Relaxed structures from a DFT study of C on O's site next to Hf on Ga's site in Ga2O3 (C2/m); at a 6-fold site of Ga and a 4-fold site of O

They can include metastable forms, forms that only their symmetry keeps from distorting, and reference structures, such as a clean host or a free molecule. Many lattices were held, and may come from another functional. Learned potentials proposed many of the starting structures, and made any amorphous part.

A supercell with the defect (1 C, 31 Ga, 1 Hf and 47 O atoms, charge -1), relaxed in r2SCAN:
80
Lattice="-7.5171 -1.5199 5.6388 -6.1283 7.5996 -0.0022 -4.7395 -7.5996 -5.6432" pbc="T T T"
O -8.825 -3.039 -5.276
Ga -6.954 -6.079 -4.572
Ga -6.972 -3.036 -4.561
O -5.033 -6.074 -4.304
O -11.159 -1.522 -4.297
Ga -10.151 -3.021 -3.961
Ga -10.174 -0.003 -4.01
O -7.285 -7.599 -3.425
O -7.304 -4.568 -3.402
O -7.368 -1.515 -3.434
O -9.775 3.147 -2.294
O -9.67 -6.082 -2.213
O -9.673 -3.041 -2.192
O -3.561 -1.503 -2.217
O -9.767 -0.061 -2.241
Ga -12.99 -3.073 -1.706
Ga -6.864 -1.476 -1.664
Ga -12.903 0.002 -1.659
Ga -6.862 1.542 -1.652
Ga -6.779 -4.555 -1.638
O -11.946 -4.556 -1.357
O -5.861 -2.991 -1.388
O -11.987 -1.566 -1.399
O -5.797 0.001 -1.431
O -11.896 1.522 -1.379
O -5.76 3.052 -1.436
Ga -9.951 1.579 -1.176
Ga -10.025 -7.606 -1.075
Ga -10.031 -4.566 -1.059
Ga -3.947 -3.004 -1.051
Ga -3.925 0.005 -1.055
Ga -10.09 -1.543 -1.035
O -8.141 -4.586 -0.355
O -14.299 -3.051 -0.364
O -14.27 0.003 -0.386
C -8.205 1.576 -0.373
O -8.16 4.672 -0.401
O -8.18 -1.575 -0.345
O -2.032 0.023 -0.335
O -10.223 -6.095 0.317
O -16.352 -1.51 0.327
O -10.296 3.207 0.348
O -10.221 -3.098 0.355
O -4.088 -1.475 0.35
O -10.355 -0.202 0.424
O -4.081 1.526 0.351
Ga -8.32 3.058 0.912
Ga -8.335 -3.09 1.05
Ga -14.481 -1.534 1.033
Ga -14.454 1.5 1.03
Ga -8.325 6.084 1.031
Hf -8.403 0.106 1.111
O -12.587 -4.538 1.332
O -6.442 -3.029 1.413
O -12.603 -1.571 1.373
O -6.363 -0.01 1.445
O -12.545 1.533 1.362
O -6.395 3.066 1.438
Ga -11.578 -6.051 1.592
Ga -11.553 -3.048 1.657
Ga -5.383 -1.549 1.671
Ga -11.669 -0.034 1.703
Ga -5.397 1.55 1.655
Ga -11.547 3.053 1.67
O -8.695 -4.603 2.197
O -14.776 -0.01 2.158
O -8.675 4.547 2.157
O -8.716 -1.654 2.277
O -8.823 1.595 2.386
O -11.056 -0.004 3.433
O -11.052 3.05 3.439
O -11.039 6.063 3.437
Ga -8.208 -1.569 4.026
Ga -14.332 3.012 3.966
Ga -8.202 1.526 4.09
O -7.211 -0.022 4.235
O -13.319 4.531 4.278
Ga -11.42 1.525 4.581
Ga -11.427 4.547 4.594
O -9.561 1.518 5.341

A supercell with the defect (1 C, 31 Ga, 1 Hf and 47 O atoms, charge -1), relaxed in HSE06:
80
Lattice="-7.5171 -1.5199 5.6388 -6.1283 7.5996 -0.0022 -4.7395 -7.5996 -5.6432" pbc="T T T"
O -8.821 -3.038 -5.265
Ga -6.951 -6.081 -4.572
Ga -6.97 -3.037 -4.561
O -5.027 -6.074 -4.305
O -11.153 -1.524 -4.303
Ga -10.156 -3.024 -3.964
Ga -10.18 -0.005 -4.018
O -7.258 -7.599 -3.423
O -7.281 -4.569 -3.401
O -7.343 -1.517 -3.433
O -9.787 -0.062 -2.25
O -9.798 3.15 -2.301
O -9.692 -6.081 -2.213
O -9.7 -3.042 -2.193
O -3.589 -1.505 -2.218
Ga -12.981 -3.074 -1.703
Ga -6.856 -1.48 -1.663
Ga -12.898 0.002 -1.657
Ga -6.776 -4.557 -1.636
Ga -6.857 1.543 -1.648
O -11.953 -4.561 -1.353
O -5.868 -2.995 -1.382
O -11.993 -1.564 -1.392
O -5.806 -0.001 -1.418
O -11.899 1.523 -1.373
O -5.766 3.055 -1.424
Ga -9.951 1.58 -1.202
Ga -10.025 -7.605 -1.075
Ga -10.035 -4.566 -1.058
Ga -3.93 0.003 -1.054
Ga -3.952 -3.006 -1.049
Ga -10.095 -1.543 -1.038
O -8.143 -4.586 -0.362
O -14.301 -3.05 -0.376
O -8.183 -1.576 -0.358
O -14.271 0.006 -0.395
C -8.217 1.585 -0.381
O -8.161 4.678 -0.411
O -2.033 0.022 -0.345
O -10.22 -6.093 0.328
O -16.346 -1.509 0.338
O -10.219 -3.103 0.367
O -4.087 -1.47 0.362
O -10.351 -0.219 0.437
O -4.078 1.526 0.364
O -10.295 3.228 0.364
Ga -8.322 3.062 0.908
Ga -14.477 -1.534 1.036
Ga -14.447 1.502 1.033
Ga -8.323 6.083 1.032
Ga -8.335 -3.088 1.057
Hf -8.402 0.105 1.092
O -12.583 -4.538 1.325
O -6.44 -3.025 1.41
O -12.599 -1.57 1.372
O -6.363 -0.007 1.442
O -12.535 1.533 1.359
O -6.387 3.063 1.431
Ga -11.585 -6.05 1.585
Ga -11.56 -3.049 1.655
Ga -5.391 -1.545 1.669
Ga -11.67 -0.034 1.7
Ga -5.401 1.55 1.655
Ga -11.553 3.057 1.668
O -8.668 -4.603 2.202
O -14.748 -0.008 2.159
O -8.647 4.547 2.161
O -8.696 -1.651 2.281
O -8.806 1.575 2.385
O -11.086 -0.005 3.435
O -11.073 3.05 3.437
O -11.063 6.065 3.434
Ga -8.202 -1.566 4.027
Ga -14.325 3.016 3.971
Ga -8.201 1.521 4.088
O -7.214 -0.022 4.249
O -13.321 4.534 4.285
Ga -11.425 1.524 4.579
Ga -11.427 4.548 4.591
O -9.563 1.517 5.332

A supercell with the defect (1 C, 31 Ga, 1 Hf and 47 O atoms, charge -1), relaxed in PBEsol:
80
Lattice="-7.5171 -1.5199 5.6388 -6.1283 7.5996 -0.0022 -4.7395 -7.5996 -5.6432" pbc="T T T"
O -8.824 -3.039 -5.276
Ga -6.953 -6.08 -4.568
Ga -6.973 -3.036 -4.555
O -5.03 -6.076 -4.307
O -11.156 -1.523 -4.298
Ga -10.149 -3.021 -3.959
Ga -10.174 -0.003 -4.008
O -7.29 -7.601 -3.425
O -7.31 -4.569 -3.4
O -7.375 -1.514 -3.432
O -9.768 3.143 -2.294
O -9.665 -6.082 -2.216
O -9.665 -3.039 -2.191
O -3.555 -1.505 -2.218
O -9.759 -0.059 -2.24
Ga -12.99 -3.072 -1.709
Ga -6.866 -1.475 -1.661
Ga -12.902 0.001 -1.66
Ga -6.863 1.542 -1.653
Ga -6.777 -4.557 -1.638
O -11.947 -4.554 -1.356
O -5.864 -2.991 -1.389
O -11.987 -1.565 -1.401
O -5.799 0.001 -1.436
O -11.896 1.521 -1.379
O -5.761 3.052 -1.438
Ga -9.951 1.576 -1.172
Ga -10.024 -7.605 -1.078
Ga -10.032 -4.566 -1.064
Ga -3.949 -3.006 -1.055
Ga -3.928 0.004 -1.059
Ga -10.089 -1.541 -1.035
O -8.141 -4.586 -0.355
O -14.299 -3.051 -0.365
O -14.269 0.003 -0.386
C -8.203 1.574 -0.372
O -8.159 4.671 -0.403
O -8.181 -1.569 -0.34
O -2.033 0.022 -0.336
O -10.225 -6.094 0.315
O -16.353 -1.509 0.326
O -4.09 -1.477 0.349
O -4.082 1.525 0.35
O -10.297 3.2 0.345
O -10.221 -3.096 0.355
O -10.355 -0.197 0.425
Ga -8.315 3.057 0.908
Ga -14.48 -1.535 1.036
Ga -14.452 1.501 1.032
Ga -8.324 6.083 1.034
Ga -8.334 -3.089 1.051
Hf -8.409 0.111 1.13
O -12.586 -4.539 1.33
O -6.44 -3.027 1.414
O -12.601 -1.572 1.37
O -6.366 -0.008 1.44
O -12.542 1.535 1.362
O -6.391 3.066 1.438
Ga -11.58 -6.052 1.593
Ga -11.555 -3.05 1.657
Ga -5.385 -1.547 1.67
Ga -11.672 -0.034 1.703
Ga -5.398 1.55 1.653
Ga -11.546 3.055 1.671
O -8.701 -4.603 2.196
O -14.778 -0.01 2.157
O -8.678 4.544 2.155
O -8.719 -1.654 2.276
O -8.831 1.6 2.395
O -11.051 -0.005 3.432
O -11.046 3.051 3.439
O -11.034 6.064 3.435
Ga -8.208 -1.569 4.026
Ga -14.33 3.012 3.963
Ga -8.201 1.527 4.097
O -7.212 -0.022 4.229
O -13.321 4.531 4.278
Ga -11.421 1.524 4.577
Ga -11.428 4.548 4.591
O -9.562 1.517 5.345

A supercell with the defect (1 C, 31 Ga, 1 Hf and 47 O atoms, charge -1), relaxed in RPBE:
80
Lattice="-7.5171 -1.5199 5.6388 -6.1283 7.5996 -0.0022 -4.7395 -7.5996 -5.6432" pbc="T T T"
O -8.835 -3.041 -5.289
Ga -6.964 -6.08 -4.557
Ga -6.98 -3.035 -4.547
O -5.038 -6.075 -4.298
O -11.164 -1.518 -4.282
Ga -10.14 -3.014 -3.954
Ga -10.166 0.001 -3.998
O -7.343 -7.601 -3.416
O -7.358 -4.569 -3.393
O -7.421 -1.513 -3.428
O -9.71 3.135 -2.293
O -9.62 -6.083 -2.226
O -9.61 -3.037 -2.196
O -3.509 -1.506 -2.225
O -9.703 -0.058 -2.24
Ga -13.001 -3.072 -1.714
Ga -6.875 -1.471 -1.663
Ga -12.907 0.001 -1.661
Ga -6.871 1.541 -1.651
Ga -6.78 -4.557 -1.64
O -5.79 0.002 -1.461
O -5.752 3.049 -1.46
O -11.938 -4.549 -1.366
O -5.857 -2.988 -1.406
O -11.978 -1.567 -1.421
O -11.888 1.52 -1.398
Ga -10.016 -7.606 -1.089
Ga -10.02 -4.565 -1.076
Ga -3.94 -3.01 -1.066
Ga -3.919 0.004 -1.069
Ga -9.937 1.57 -1.145
Ga -10.078 -1.539 -1.042
O -14.289 -3.053 -0.351
O -14.26 0.001 -0.372
O -8.15 4.667 -0.39
O -8.132 -4.587 -0.345
O -8.169 -1.564 -0.322
O -2.026 0.024 -0.323
C -8.182 1.567 -0.348
O -10.237 -6.096 0.3
O -10.23 -3.089 0.341
O -16.367 -1.51 0.312
O -4.1 -1.481 0.334
O -4.094 1.526 0.333
O -10.311 3.179 0.326
O -10.364 -0.166 0.402
Ga -8.317 3.054 0.917
Ga -14.492 -1.533 1.043
Ga -14.469 1.499 1.041
Ga -8.334 6.084 1.044
Ga -8.341 -3.09 1.056
Hf -8.412 0.113 1.147
O -12.59 -4.542 1.348
O -6.446 -3.03 1.428
O -12.606 -1.571 1.374
O -6.367 -0.013 1.448
O -12.556 1.535 1.369
O -6.398 3.074 1.461
Ga -11.571 -6.056 1.603
Ga -11.548 -3.05 1.66
Ga -5.375 -1.551 1.673
Ga -11.67 -0.031 1.704
Ga -5.397 1.552 1.65
Ga -11.54 3.049 1.674
O -8.753 -4.603 2.201
O -14.841 -0.011 2.167
O -8.733 4.544 2.158
O -8.767 -1.656 2.281
O -8.865 1.615 2.4
O -10.999 -0.006 3.419
O -11.006 3.053 3.435
O -10.984 6.06 3.43
Ga -8.217 -1.572 4.024
Ga -14.338 3.007 3.959
Ga -8.2 1.53 4.095
O -7.206 -0.024 4.202
O -13.318 4.529 4.264
Ga -11.409 1.524 4.568
Ga -11.423 4.548 4.587
O -9.552 1.518 5.355
